Relaxed structures from a DFT study of In on Si's site at the I3 (T2) stacking fault on (0001) in Si (P63/mmc)

They can include metastable forms, forms that only their symmetry keeps from distorting, and reference structures, such as a clean host or a free molecule. Many lattices were held, and may come from another functional. Learned potentials proposed many of the starting structures, and made any amorphous part.

A periodic cell with the fault and a point defect at one site (1 In and 239 Si atoms, charge -1), relaxed in r2SCAN:
240
Lattice="11.487 -6.632 0 0 13.264 0 0 0 31.6319" pbc="T T T"
Si 5.744 -3.315 0.024
Si 9.574 -3.316 0.024
Si 0.001 0.001 0.024
Si 3.83 0.001 0.024
Si 7.658 0 0.024
Si 1.915 3.316 0.024
Si 5.743 3.316 0.024
Si 9.573 3.317 0.024
Si 0.001 6.632 0.024
Si 3.829 6.632 0.024
Si 7.659 6.632 0.024
Si 1.915 9.95 0.024
Si 5.744 -3.315 2.391
Si 9.575 -3.316 2.39
Si 0.001 0.001 2.392
Si 3.829 0.001 2.392
Si 7.658 0 2.391
Si 1.915 3.316 2.392
Si 5.743 3.316 2.391
Si 9.573 3.318 2.391
Si 0.002 6.632 2.391
Si 3.829 6.632 2.391
Si 7.659 6.632 2.391
Si 1.915 9.95 2.39
Si 7.66 -4.42 3.188
Si 1.916 -1.104 3.193
Si 5.744 -1.104 3.192
Si 9.574 -1.105 3.188
Si 0.002 2.211 3.193
Si 3.829 2.211 3.193
Si 7.658 2.212 3.188
Si 1.916 5.527 3.192
Si 5.744 5.527 3.188
Si 9.574 5.528 3.192
Si 0.002 8.844 3.188
Si 3.829 8.844 3.188
Si 7.661 -4.42 5.555
Si 1.915 -1.103 5.561
Si 5.744 -1.104 5.561
Si 9.574 -1.106 5.555
Si 0.002 2.211 5.561
Si 3.829 2.211 5.561
Si 7.657 2.212 5.555
Si 1.915 5.527 5.56
Si 5.744 5.526 5.554
Si 9.574 5.528 5.56
Si 0.002 8.845 5.555
Si 3.829 8.845 5.555
Si 9.574 -3.316 6.359
Si 0.001 0.001 6.364
Si 3.829 0.001 6.364
Si 7.662 0.001 6.353
Si 11.485 0.003 6.353
Si 1.915 3.316 6.363
Si 5.743 3.316 6.359
Si 9.572 3.314 6.353
Si 3.832 6.635 6.353
Si 7.655 6.633 6.353
Si 1.915 9.949 6.359
Si 5.745 9.945 6.353
Si 9.576 -3.317 8.728
Si 3.832 -0.001 8.732
Si 7.665 0 8.718
Si 11.484 0.007 8.718
Si 1.915 3.319 8.732
Si 5.741 3.315 8.728
Si 9.569 3.31 8.718
Si 3.833 6.639 8.718
Si 7.651 6.632 8.718
Si 11.485 6.631 8.732
Si 5.748 9.942 8.718
Si 1.915 9.951 8.728
Si 7.661 -4.424 9.525
Si 1.915 -1.105 9.535
Si 5.757 -1.113 9.506
Si 9.577 -1.105 9.526
Si 0.001 2.211 9.535
Si 3.83 2.211 9.535
Si 7.656 2.208 9.526
Si 1.915 5.542 9.506
Si 5.74 5.527 9.525
Si 9.56 5.52 9.506
Si -0.001 8.847 9.525
Si 3.831 8.847 9.526
Si 1.915 -1.101 11.908
Si 5.759 -1.114 11.866
Si 9.577 -1.105 11.898
Si 0.004 2.209 11.908
Si 3.826 2.209 11.908
Si 7.657 2.207 11.897
Si 11.485 2.213 11.897
Si 1.915 5.544 11.866
Si 5.74 5.527 11.897
Si 9.557 5.518 11.865
Si 3.832 8.846 11.898
Si 7.66 8.839 11.897
Si 5.749 -3.316 12.69
Si 9.574 -3.317 12.694
Si 3.86 -0.018 12.672
Si 7.661 -0.004 12.69
Si 5.742 3.315 12.694
Si 9.568 3.316 12.69
Si 1.915 3.351 12.672
Si 0.003 6.636 12.69
Si 3.827 6.636 12.69
Si 7.656 6.628 12.69
Si 11.456 6.614 12.672
Si 1.914 9.949 12.694
Si 9.585 -3.323 15.048
Si 3.954 -0.072 14.994
Si 7.689 -0.008 15.045
Si 11.479 0.03 15.046
Si 5.732 3.309 15.049
Si 9.551 3.293 15.045
Si 1.915 3.46 14.995
Si 7.628 6.624 15.045
Si 11.363 6.56 14.994
Si 3.838 6.662 15.045
Si 5.766 9.925 15.046
Si 1.915 9.962 15.048
Si 7.668 -2.216 15.831
Si 11.483 -2.168 15.825
Si 5.783 1.087 15.825
Si 9.573 1.105 15.835
Si 7.648 4.415 15.831
Si 11.451 4.396 15.825
Si 3.833 4.464 15.825
Si 1.915 7.748 15.831
Si 5.744 7.737 15.835
Si 9.533 7.719 15.825
Si 3.865 11.028 15.825
In 1.915 1.105 15.856
Si 3.831 -2.202 18.203
Si 7.66 -2.212 18.206
Si 5.737 1.099 18.203
Si 9.573 1.105 18.21
Si 0.009 4.418 18.203
Si 3.82 4.418 18.203
Si 7.656 4.42 18.206
Si 11.485 4.43 18.203
Si 1.915 7.739 18.206
Si 5.744 7.737 18.21
Si 9.58 7.731 18.203
Si 1.915 1.105 18.38
Si 5.741 -3.314 19.001
Si 9.577 -3.319 18.994
Si 3.839 -0.006 19.047
Si 7.655 0 19.001
Si 1.915 3.326 19.047
Si 5.74 3.313 18.995
Si 9.576 3.319 19.001
Si 0.002 6.628 19.001
Si 3.828 6.628 19.001
Si 7.663 6.632 19.001
Si 11.478 6.627 19.047
Si 1.915 9.952 18.994
Si 9.575 -3.318 21.349
Si 5.741 3.314 21.35
Si 1.914 9.95 21.349
Si 5.747 -3.316 21.355
Si 3.852 -0.014 21.383
Si 7.659 -0.004 21.355
Si 1.915 3.342 21.383
Si 9.569 3.316 21.355
Si 0.002 6.634 21.355
Si 3.827 6.634 21.355
Si 7.657 6.628 21.355
Si 11.464 6.618 21.383
Si 9.575 -1.106 22.147
Si 7.656 2.208 22.147
Si 5.741 5.526 22.147
Si -0.001 8.845 22.147
Si 3.83 8.845 22.147
Si 7.66 8.84 22.147
Si 1.915 -1.105 22.152
Si 5.758 -1.114 22.174
Si 0.001 2.21 22.152
Si 3.828 2.21 22.152
Si 1.915 5.543 22.174
Si 9.558 5.518 22.174
Si 7.66 -4.423 24.519
Si 5.753 -1.11 24.537
Si 9.575 -1.106 24.519
Si -0.001 2.211 24.521
Si 3.831 2.211 24.521
Si 7.657 2.209 24.519
Si 1.915 5.536 24.537
Si 5.742 5.526 24.519
Si 9.565 5.521 24.536
Si 0 8.844 24.519
Si 3.83 8.844 24.519
Si 1.915 12.157 24.521
Si 9.573 -3.316 25.321
Si 3.831 -0.001 25.32
Si 7.663 0 25.326
Si 11.484 0.003 25.325
Si 1.915 3.318 25.32
Si 5.744 3.316 25.321
Si 9.571 3.311 25.325
Si 3.833 6.636 25.325
Si 7.653 6.632 25.325
Si 11.486 6.631 25.32
Si 1.915 9.947 25.321
Si 5.746 9.943 25.325
Si 9.572 -3.316 27.689
Si 0.001 0 27.687
Si 3.83 0 27.687
Si 7.66 0.001 27.692
Si 11.486 0.001 27.692
Si 1.915 3.316 27.687
Si 5.745 3.316 27.689
Si 9.573 3.314 27.692
Si 3.831 6.633 27.692
Si 7.657 6.633 27.692
Si 1.915 9.947 27.689
Si 5.744 9.946 27.692
Si 7.659 -4.421 28.491
Si 1.915 -1.105 28.487
Si 5.744 -1.105 28.487
Si 9.573 -1.106 28.491
Si 0.001 2.211 28.487
Si 3.83 2.211 28.487
Si 7.658 2.211 28.491
Si 1.915 5.527 28.487
Si 5.744 5.526 28.491
Si 9.573 5.527 28.487
Si 0.001 8.843 28.491
Si 3.829 8.843 28.491
Si 7.659 -4.421 30.858
Si 1.915 -1.104 30.855
Si 5.744 -1.105 30.855
Si 9.573 -1.105 30.858
Si 0.001 2.211 30.855
Si 3.83 2.211 30.855
Si 7.659 2.211 30.858
Si 1.915 5.527 30.855
Si 5.744 5.527 30.858
Si 9.574 5.527 30.855
Si 0.001 8.843 30.858
Si 3.83 8.843 30.858

A periodic cell with the fault and a point defect at one site (1 In and 239 Si atoms, charge -1), relaxed in r2SCAN:
240
Lattice="11.487 -6.632 0 0 13.264 0 0 0 31.6319" pbc="T T T"
Si 5.744 -3.316 0.021
Si 9.573 -3.316 0.023
Si 0 0 0.023
Si 3.829 0 0.023
Si 7.658 0 0.021
Si 1.914 3.316 0.023
Si 5.744 3.316 0.021
Si 9.573 3.317 0.023
Si 0 6.632 0.021
Si 3.829 6.632 0.021
Si 7.659 6.632 0.023
Si 1.915 9.949 0.023
Si 5.743 -3.316 2.387
Si 9.573 -3.316 2.39
Si 0 0 2.39
Si 3.829 -0.001 2.39
Si 7.658 0 2.388
Si 1.914 3.316 2.39
Si 5.744 3.316 2.387
Si 9.572 3.316 2.39
Si 0 6.631 2.387
Si 3.829 6.632 2.388
Si 7.658 6.631 2.39
Si 1.915 9.948 2.39
Si 7.657 -4.42 3.186
Si 1.915 -1.105 3.191
Si 5.745 -1.106 3.188
Si 9.573 -1.104 3.188
Si 0 2.21 3.191
Si 3.831 2.212 3.186
Si 7.657 2.21 3.188
Si 1.915 5.528 3.188
Si 5.743 5.526 3.188
Si 9.573 5.527 3.191
Si 0 8.841 3.186
Si 3.831 8.842 3.188
Si 7.655 -4.42 5.552
Si 1.915 -1.105 5.559
Si 5.746 -1.106 5.556
Si 9.573 -1.103 5.556
Si 0.001 2.211 5.559
Si 3.833 2.213 5.552
Si 7.656 2.209 5.556
Si 1.915 5.529 5.556
Si 5.741 5.526 5.556
Si 9.573 5.527 5.559
Si 0 8.839 5.552
Si 3.831 8.841 5.556
Si 9.568 -3.314 6.349
Si 3.833 0.003 6.349
Si 1.919 3.318 6.349
Si 9.573 3.311 6.349
Si 7.654 6.635 6.349
Si 1.914 9.943 6.349
Si 5.743 -3.316 6.359
Si 0 0 6.363
Si 7.658 0 6.36
Si 5.745 3.316 6.359
Si 0 6.631 6.359
Si 3.829 6.632 6.36
Si 5.745 -3.317 8.729
Si 9.567 -3.31 8.713
Si 0 0 8.732
Si 3.837 0.002 8.713
Si 7.658 0 8.73
Si 1.921 3.322 8.713
Si 5.743 3.315 8.729
Si 9.571 3.308 8.713
Si 0 6.633 8.729
Si 3.829 6.632 8.73
Si 7.65 6.634 8.713
Si 1.917 9.94 8.713
Si 7.66 -4.422 9.527
Si 1.933 -1.115 9.499
Si 5.744 -1.105 9.528
Si 9.573 -1.105 9.528
Si 0.001 2.231 9.499
Si 3.828 2.21 9.527
Si 7.658 2.211 9.528
Si 1.915 5.527 9.528
Si 5.744 5.527 9.528
Si 9.555 5.516 9.499
Si 0 8.845 9.527
Si 3.83 8.843 9.528
Si 7.657 -4.421 11.901
Si 1.923 -1.11 11.857
Si 5.738 -1.101 11.901
Si 9.572 -1.112 11.901
Si 0 2.22 11.857
Si 3.83 2.211 11.901
Si 7.665 2.214 11.901
Si 1.915 5.519 11.901
Si 5.75 5.531 11.901
Si 9.565 5.522 11.857
Si 0 8.841 11.901
Si 3.823 8.846 11.901
Si 0 0 12.541
Si 5.74 -3.314 12.695
Si 9.575 -3.324 12.698
Si 3.821 0.001 12.698
Si 7.658 0 12.69
Si 1.912 3.308 12.698
Si 5.747 3.318 12.695
Si 9.578 3.322 12.698
Si 0 6.628 12.695
Si 3.829 6.632 12.69
Si 7.666 6.633 12.698
Si 1.909 9.954 12.698
In 0 0 15.048
Si 7.658 0 15.041
Si 3.83 6.632 15.041
Si 5.735 -3.311 15.05
Si 9.541 -3.291 15.057
Si 3.867 0.017 15.057
Si 1.948 3.341 15.057
Si 5.754 3.322 15.05
Si 9.568 3.276 15.057
Si 0 6.622 15.05
Si 7.621 6.648 15.057
Si 1.92 9.908 15.057
Si 3.818 -2.204 15.838
Si 7.638 -2.186 15.832
Si 5.775 1.111 15.833
Si 9.561 1.076 15.833
Si 0.001 4.409 15.838
Si 3.85 4.446 15.833
Si 7.67 4.428 15.838
Si 1.926 7.708 15.832
Si 5.713 7.742 15.833
Si 9.441 -5.45 15.898
Si 2.047 1.182 15.899
Si 0 10.901 15.898
Si 9.547 -5.512 18.239
Si 3.824 -2.208 18.214
Si 7.656 -2.208 18.208
Si 1.941 1.12 18.239
Si 5.748 1.106 18.208
Si 9.571 1.102 18.208
Si 0 4.415 18.214
Si 3.832 4.425 18.208
Si 7.663 4.424 18.214
Si 1.916 7.734 18.208
Si 5.74 7.738 18.208
Si 0 11.024 18.239
Si 5.741 -3.314 19.002
Si 9.568 -3.307 19.021
Si 0 0 18.979
Si 3.839 0 19.022
Si 7.658 0 19.007
Si 1.92 3.325 19.022
Si 5.747 3.318 19.002
Si 9.568 3.308 19.022
Si 0 6.629 19.002
Si 3.829 6.632 19.007
Si 7.649 6.632 19.022
Si 1.92 9.94 19.022
Si 0 0 21.334
Si 5.745 -3.317 21.355
Si 9.572 -3.307 21.366
Si 3.837 -0.004 21.366
Si 7.658 0 21.359
Si 1.915 3.325 21.366
Si 5.742 3.315 21.356
Si 9.565 3.311 21.366
Si 0 6.633 21.355
Si 3.829 6.632 21.359
Si 7.65 6.628 21.366
Si 1.922 9.943 21.366
Si 1.913 -1.104 22.146
Si 0 2.208 22.146
Si 9.575 5.528 22.146
Si 7.658 -4.421 22.152
Si 5.749 -1.109 22.159
Si 9.574 -1.099 22.159
Si 3.829 2.211 22.152
Si 7.652 2.208 22.159
Si 1.914 5.533 22.159
Si 5.739 5.523 22.159
Si 0 8.843 22.152
Si 3.835 8.84 22.159
Si 7.658 -4.421 24.522
Si 1.914 -1.105 24.517
Si 5.746 -1.107 24.526
Si 9.573 -1.102 24.526
Si 0 2.21 24.517
Si 3.83 2.211 24.522
Si 7.655 2.21 24.526
Si 1.914 5.53 24.526
Si 5.741 5.525 24.527
Si 9.574 5.527 24.517
Si 0 8.842 24.522
Si 3.832 8.842 24.527
Si 5.745 -3.317 25.325
Si 9.574 -3.316 25.319
Si 0 0 25.319
Si 3.829 -0.001 25.319
Si 7.658 0 25.326
Si 1.914 3.316 25.319
Si 5.742 3.315 25.325
Si 9.572 3.317 25.319
Si 0 6.634 25.325
Si 3.829 6.632 25.326
Si 7.659 6.631 25.319
Si 1.915 9.949 25.319
Si 5.744 -3.317 27.691
Si 9.573 -3.316 27.686
Si 0 0 27.686
Si 3.829 0 27.686
Si 7.658 0 27.691
Si 1.914 3.316 27.686
Si 5.743 3.315 27.691
Si 9.573 3.317 27.686
Si 0 6.633 27.691
Si 3.829 6.632 27.692
Si 7.659 6.632 27.687
Si 1.915 9.949 27.686
Si 7.66 -4.422 28.488
Si 1.915 -1.105 28.487
Si 5.743 -1.105 28.488
Si 9.573 -1.106 28.488
Si 0 2.21 28.487
Si 3.828 2.21 28.488
Si 7.659 2.211 28.488
Si 1.915 5.526 28.488
Si 5.745 5.527 28.488
Si 9.573 5.527 28.487
Si 0 8.844 28.488
Si 3.829 8.843 28.488
Si 7.659 -4.422 30.855
Si 1.915 -1.105 30.854
Si 5.743 -1.105 30.855
Si 9.573 -1.106 30.855
Si 0 2.211 30.854
Si 3.829 2.21 30.855
Si 7.659 2.211 30.855
Si 1.915 5.526 30.855
Si 5.745 5.527 30.855
Si 9.573 5.527 30.854
Si 0 8.844 30.855
Si 3.829 8.843 30.855

A periodic cell with the fault and a point defect at one site (1 In and 239 Si atoms, charge -1), relaxed in r2SCAN:
240
Lattice="11.487 -6.632 0 0 13.264 0 0 0 31.6319" pbc="T T T"
Si 5.743 -3.316 0.02
Si 9.573 -3.316 0.025
Si 0 0 0.026
Si 3.828 0 0.024
Si 7.658 0 0.021
Si 1.914 3.316 0.024
Si 5.744 3.316 0.02
Si 9.572 3.317 0.025
Si 0 6.632 0.02
Si 3.829 6.632 0.021
Si 7.659 6.631 0.025
Si 1.915 9.949 0.025
Si 5.744 -3.316 2.386
Si 9.574 -3.316 2.392
Si 0 0 2.394
Si 3.828 -0.001 2.392
Si 7.658 0 2.387
Si 1.913 3.316 2.392
Si 5.744 3.316 2.386
Si 9.572 3.317 2.392
Si 0 6.632 2.386
Si 3.829 6.632 2.387
Si 7.659 6.631 2.392
Si 1.915 9.949 2.392
Si 7.657 -4.42 3.186
Si 1.914 -1.104 3.196
Si 5.745 -1.106 3.187
Si 9.573 -1.103 3.187
Si 0 2.21 3.196
Si 3.831 2.212 3.186
Si 7.656 2.21 3.187
Si 1.915 5.529 3.187
Si 5.742 5.526 3.187
Si 9.574 5.527 3.196
Si 0 8.841 3.186
Si 3.831 8.842 3.187
Si 7.655 -4.419 5.552
Si 1.913 -1.104 5.566
Si 5.746 -1.107 5.554
Si 9.572 -1.101 5.554
Si 0 2.209 5.565
Si 3.833 2.213 5.551
Si 7.655 2.209 5.554
Si 1.914 5.531 5.554
Si 5.741 5.525 5.554
Si 9.575 5.528 5.566
Si 0 8.839 5.551
Si 3.832 8.841 5.554
Si 9.566 -3.311 6.349
Si 3.836 0.004 6.348
Si 1.921 3.321 6.348
Si 9.571 3.308 6.349
Si 7.651 6.635 6.349
Si 1.915 9.94 6.349
Si 5.743 -3.316 6.361
Si 0 0 6.38
Si 7.658 0 6.358
Si 5.744 3.317 6.361
Si 0 6.632 6.361
Si 3.829 6.632 6.358
Si 5.747 -3.318 8.732
Si 9.568 -3.307 8.712
Si 3.839 0 8.711
Si 7.658 0 8.727
Si 1.919 3.325 8.711
Si 5.74 3.315 8.731
Si 9.567 3.307 8.711
Si -0.001 6.636 8.731
Si 3.829 6.632 8.727
Si 7.648 6.632 8.711
Si 1.919 9.939 8.712
Si 0 0 8.754
Si 7.664 -4.424 9.524
Si 1.941 -1.12 9.501
Si 5.747 -1.106 9.53
Si 9.571 -1.102 9.53
Si 0.001 2.24 9.501
Si 3.823 2.208 9.524
Si 7.655 2.208 9.53
Si 1.915 5.531 9.53
Si 5.74 5.526 9.53
Si 9.547 5.512 9.501
Si 0 8.849 9.524
Si 3.832 8.84 9.53
Si 2.045 -1.181 11.839
Si 0 2.361 11.84
Si 9.442 5.451 11.839
Si 7.669 -4.428 11.899
Si 5.775 -1.11 11.904
Si 9.561 -1.077 11.904
Si 3.818 2.204 11.898
Si 7.637 2.187 11.904
Si 5.713 5.521 11.904
Si 1.925 5.556 11.904
Si 3.849 8.818 11.905
Si -0.001 8.855 11.899
Si 5.753 -3.322 12.686
Si 9.568 -3.277 12.68
In 0 0 12.691
Si 3.866 -0.016 12.679
Si 7.658 0 12.695
Si 5.733 3.311 12.686
Si 9.54 3.292 12.68
Si 1.919 3.356 12.68
Si 0 6.642 12.686
Si 3.829 6.631 12.695
Si 7.621 6.616 12.68
Si 1.946 9.923 12.679
Si 5.747 -3.319 15.042
Si 9.578 -3.323 15.038
Si 3.821 -0.002 15.038
Si 7.657 -0.001 15.046
Si 1.909 3.309 15.039
Si 5.739 3.314 15.041
Si 9.575 3.323 15.039
Si -0.001 6.636 15.042
Si 3.828 6.632 15.046
Si 7.666 6.631 15.039
Si 1.911 9.956 15.038
Si 0.001 0 15.198
Si 3.83 -2.212 15.835
Si 7.665 -2.214 15.835
Si 5.737 1.101 15.834
Si 9.57 1.112 15.834
Si 0 4.422 15.835
Si 3.822 4.418 15.835
Si 7.656 4.42 15.835
Si 1.915 7.744 15.834
Si 5.748 7.732 15.834
Si 9.564 -5.523 15.879
Si 1.922 1.109 15.88
Si -0.001 11.043 15.88
Si 9.554 -5.517 18.24
Si 3.827 -2.21 18.21
Si 7.657 -2.211 18.209
Si 1.933 1.115 18.24
Si 5.744 1.105 18.209
Si 9.572 1.104 18.209
Si 0 4.418 18.21
Si 3.829 4.421 18.209
Si 7.66 4.422 18.21
Si 1.914 7.736 18.209
Si 5.743 7.737 18.209
Si 0 11.031 18.24
Si 5.742 -3.316 19.004
Si 9.57 -3.308 19.019
Si 0 0 18.999
Si 3.838 -0.003 19.019
Si 7.658 -0.001 19.003
Si 1.917 3.324 19.019
Si 5.745 3.316 19.004
Si 9.566 3.31 19.019
Si 0 6.63 19.004
Si 3.829 6.632 19.003
Si 7.649 6.63 19.019
Si 1.92 9.941 19.019
Si 5.743 -3.317 21.356
Si 9.573 -3.31 21.365
Si 0 -0.001 21.35
Si 3.834 -0.004 21.365
Si 7.658 -0.001 21.356
Si 1.914 3.322 21.365
Si 5.742 3.315 21.356
Si 9.566 3.313 21.365
Si -0.001 6.632 21.356
Si 3.828 6.631 21.356
Si 7.652 6.628 21.365
Si 1.92 9.945 21.365
Si 7.658 -4.422 22.152
Si 1.914 -1.106 22.152
Si 5.747 -1.109 22.157
Si 9.572 -1.101 22.157
Si 0 2.209 22.152
Si 3.829 2.21 22.152
Si 7.653 2.208 22.157
Si 1.914 5.531 22.157
Si 5.739 5.524 22.157
Si 9.573 5.527 22.152
Si -0.001 8.842 22.152
Si 3.833 8.84 22.157
Si 7.658 -4.422 24.522
Si 1.914 -1.106 24.521
Si 5.745 -1.107 24.525
Si 9.573 -1.103 24.525
Si 0 2.21 24.521
Si 3.829 2.211 24.522
Si 7.656 2.209 24.525
Si 1.914 5.529 24.525
Si 5.742 5.525 24.525
Si 9.573 5.526 24.521
Si 0 8.842 24.522
Si 3.831 8.841 24.525
Si 5.744 -3.317 25.324
Si 9.573 -3.316 25.321
Si 0 0 25.321
Si 3.829 -0.001 25.32
Si 7.658 -0.001 25.325
Si 1.914 3.316 25.32
Si 5.742 3.315 25.324
Si 9.572 3.316 25.321
Si 0 6.633 25.324
Si 3.829 6.632 25.325
Si 7.658 6.631 25.321
Si 1.915 9.948 25.321
Si 5.744 -3.316 27.691
Si 9.572 -3.317 27.688
Si 0 0 27.688
Si 3.828 0 27.688
Si 7.658 0 27.691
Si 1.914 3.315 27.688
Si 5.743 3.316 27.69
Si 9.573 3.316 27.688
Si 0 6.633 27.691
Si 3.829 6.632 27.69
Si 7.658 6.632 27.688
Si 1.914 9.948 27.688
Si 7.659 -4.422 28.489
Si 1.914 -1.105 28.488
Si 5.743 -1.105 28.488
Si 9.573 -1.106 28.488
Si 0 2.21 28.488
Si 3.828 2.21 28.489
Si 7.659 2.211 28.488
Si 1.915 5.526 28.488
Si 5.744 5.527 28.488
Si 9.573 5.527 28.488
Si 0 8.844 28.489
Si 3.829 8.843 28.488
Si 7.659 -4.422 30.857
Si 1.914 -1.105 30.856
Si 5.743 -1.105 30.855
Si 9.573 -1.106 30.855
Si 0 2.21 30.856
Si 3.828 2.21 30.856
Si 7.659 2.211 30.855
Si 1.915 5.526 30.855
Si 5.745 5.527 30.855
Si 9.573 5.527 30.856
Si 0 8.844 30.856
Si 3.828 8.843 30.855

A periodic cell with the fault and a point defect at one site (1 In and 239 Si atoms, charge -1), relaxed in r2SCAN:
240
Lattice="11.487 -6.632 0 0 13.264 0 0 0 31.6319" pbc="T T T"
Si 9.571 -3.316 0.02
Si 3.829 -0.001 0.024
Si 7.659 -0.001 0.018
Si 11.485 0 0.02
Si 1.914 3.316 0.024
Si 5.744 3.316 0.024
Si 9.574 3.316 0.02
Si 3.829 6.633 0.018
Si 7.659 6.632 0.02
Si 11.486 6.631 0.018
Si 1.914 9.946 0.02
Si 5.743 9.946 0.02
Si 9.57 -3.315 2.388
Si 3.828 0 2.391
Si 7.66 -0.002 2.384
Si 11.484 0.001 2.388
Si 1.914 3.316 2.392
Si 5.743 3.316 2.392
Si 9.574 3.317 2.387
Si 3.828 6.636 2.384
Si 7.66 6.634 2.387
Si 11.483 6.63 2.384
Si 1.914 9.945 2.388
Si 5.743 9.945 2.388
Si 7.658 -4.421 3.191
Si 11.482 -4.424 3.182
Si 5.748 -1.108 3.182
Si 9.573 -1.105 3.192
Si 3.829 2.211 3.194
Si 7.662 2.208 3.182
Si 1.914 5.532 3.182
Si 5.743 5.532 3.182
Si 9.572 5.527 3.192
Si 0 8.843 3.191
Si 3.829 8.843 3.192
Si 1.91 12.156 3.182
Si 11.478 -4.423 5.547
Si 5.749 -1.112 5.547
Si 7.667 2.209 5.546
Si 1.912 5.535 5.547
Si 5.746 5.535 5.546
Si 1.908 12.152 5.547
Si 7.658 -4.421 5.561
Si 9.57 -1.104 5.562
Si 3.829 2.211 5.563
Si 9.575 5.528 5.562
Si 0 8.843 5.561
Si 3.829 8.84 5.563
Si 3.829 -0.021 6.33
Si 1.896 3.326 6.33
Si 5.761 3.326 6.33
Si 9.571 -3.315 6.361
Si 0.003 0.002 6.363
Si 7.654 0.002 6.362
Si 11.485 0.001 6.361
Si 9.574 3.317 6.361
Si 3.829 6.628 6.363
Si 7.659 6.633 6.361
Si 1.914 9.946 6.361
Si 5.743 9.946 6.361
Si 5.744 -3.312 8.732
Si 9.575 -3.319 8.732
Si 0.004 0.002 8.736
Si 3.829 -0.008 8.685
Si 7.654 0.002 8.735
Si 1.908 3.32 8.686
Si 5.75 3.319 8.685
Si 9.569 3.314 8.732
Si 0.004 6.63 8.732
Si 3.829 6.628 8.736
Si 7.654 6.63 8.732
Si 1.914 9.952 8.732
Si 3.829 2.211 9.373
Si 7.658 -4.422 9.53
Si 1.923 -1.102 9.532
Si 5.734 -1.101 9.532
Si 9.572 -1.105 9.529
Si 0.008 2.217 9.532
Si 7.65 2.216 9.532
Si 1.913 5.517 9.533
Si 5.745 5.517 9.532
Si 9.574 5.527 9.529
Si 0 8.843 9.53
Si 3.829 8.841 9.529
Si 7.658 -4.422 11.902
Si 11.448 -4.403 11.909
Si 5.748 -1.149 11.909
Si 9.563 -1.101 11.903
In 3.829 2.21 11.893
Si 7.697 2.228 11.909
Si 9.583 5.532 11.903
Si 1.88 5.551 11.909
Si 5.779 5.551 11.909
Si 0 8.842 11.902
Si 3.828 8.831 11.903
Si 1.911 12.115 11.909
Si 9.542 -3.309 12.69
Si 3.829 -0.147 12.743
Si 0.012 0.007 12.687
Si 7.647 0.006 12.686
Si 11.465 0.021 12.69
Si 9.602 3.324 12.69
Si 1.788 3.388 12.743
Si 5.871 3.389 12.743
Si 3.829 6.618 12.686
Si 7.68 6.653 12.69
Si 1.905 9.918 12.69
Si 5.751 9.918 12.69
Si 9.572 -3.312 15.046
Si 0.002 0 15.041
Si 7.658 0 15.041
Si 11.483 -0.001 15.046
Si 9.575 3.32 15.046
Si 3.83 6.631 15.041
Si 7.664 6.63 15.046
Si 1.918 9.944 15.046
Si 5.741 9.944 15.046
Si 3.83 -0.037 15.065
Si 1.883 3.334 15.065
Si 5.776 3.334 15.065
Si 9.574 -5.524 15.837
Si 7.655 -2.212 15.837
Si 1.918 1.107 15.826
Si 5.741 1.106 15.826
Si 9.572 1.108 15.837
Si 3.829 4.417 15.826
Si 1.913 7.734 15.837
Si 5.747 7.734 15.837
Si 0.004 11.052 15.837
Si 11.471 -2.202 15.873
Si 7.674 4.43 15.872
Si 3.83 11.035 15.872
Si 9.576 -5.525 18.211
Si 7.655 -2.211 18.211
Si 11.474 -2.204 18.234
Si 1.915 1.104 18.201
Si 5.744 1.105 18.201
Si 9.571 1.107 18.211
Si 3.83 4.42 18.201
Si 7.672 4.428 18.234
Si 1.914 7.733 18.211
Si 5.746 7.733 18.211
Si 3.83 11.037 18.234
Si 0.005 11.053 18.211
Si 9.566 -3.317 19.015
Si 0.003 0 19.004
Si 3.83 -0.003 19
Si 7.656 0.001 19.003
Si 11.484 0.006 19.015
Si 1.913 3.316 19
Si 5.746 3.316 19
Si 9.581 3.315 19.015
Si 3.83 6.628 19.003
Si 7.663 6.638 19.015
Si 1.912 9.941 19.015
Si 5.749 9.941 19.015
Si 9.569 -3.318 21.362
Si 0.002 -0.001 21.354
Si 3.83 0 21.351
Si 7.658 -0.001 21.354
Si 1.916 3.314 21.351
Si 5.744 3.315 21.351
Si 9.577 3.314 21.362
Si 0 6.635 21.362
Si 3.83 6.63 21.354
Si 7.66 6.635 21.362
Si 1.912 9.944 21.362
Si 5.748 9.944 21.362
Si 1.917 -1.106 22.149
Si 5.744 -1.106 22.149
Si 0.002 2.21 22.149
Si 3.83 2.21 22.148
Si 7.658 2.21 22.149
Si 1.915 5.525 22.149
Si 5.745 5.525 22.149
Si 7.659 -4.422 22.163
Si 9.572 -1.106 22.151
Si 9.575 5.526 22.151
Si 0.001 8.842 22.163
Si 3.83 8.84 22.151
Si 7.659 -4.422 24.528
Si 1.916 -1.106 24.519
Si 5.744 -1.106 24.519
Si 9.573 -1.106 24.521
Si 0.002 2.21 24.519
Si 3.83 2.21 24.518
Si 7.658 2.21 24.519
Si 1.916 5.525 24.519
Si 5.744 5.525 24.519
Si 9.574 5.526 24.521
Si 0.001 8.842 24.528
Si 3.83 8.841 24.521
Si 5.743 -3.316 25.32
Si 9.575 -3.317 25.32
Si 0.002 0 25.319
Si 3.83 0 25.319
Si 7.658 -0.001 25.319
Si 1.916 3.315 25.319
Si 5.744 3.315 25.319
Si 9.572 3.315 25.32
Si 0.001 6.63 25.32
Si 3.83 6.63 25.319
Si 7.658 6.63 25.32
Si 1.916 9.948 25.32
Si 5.743 -3.316 27.687
Si 9.574 -3.317 27.687
Si 0.001 0 27.686
Si 3.829 0 27.686
Si 7.658 0 27.686
Si 1.915 3.315 27.686
Si 5.743 3.315 27.686
Si 9.572 3.315 27.687
Si 0.001 6.631 27.687
Si 3.829 6.631 27.686
Si 7.658 6.631 27.687
Si 1.915 9.948 27.687
Si 7.659 -4.422 28.484
Si 1.916 -1.105 28.487
Si 5.744 -1.106 28.487
Si 9.573 -1.106 28.485
Si 0.001 2.21 28.487
Si 3.83 2.21 28.487
Si 7.658 2.21 28.487
Si 1.915 5.526 28.487
Si 5.744 5.526 28.487
Si 9.573 5.526 28.484
Si 0.001 8.842 28.484
Si 3.83 8.842 28.485
Si 7.658 -4.421 30.852
Si 1.915 -1.106 30.854
Si 5.743 -1.106 30.854
Si 9.573 -1.106 30.851
Si 0 2.211 30.854
Si 3.829 2.211 30.855
Si 7.658 2.211 30.854
Si 1.914 5.526 30.854
Si 5.744 5.526 30.854
Si 9.572 5.526 30.851
Si 0 8.842 30.852
Si 3.829 8.843 30.851
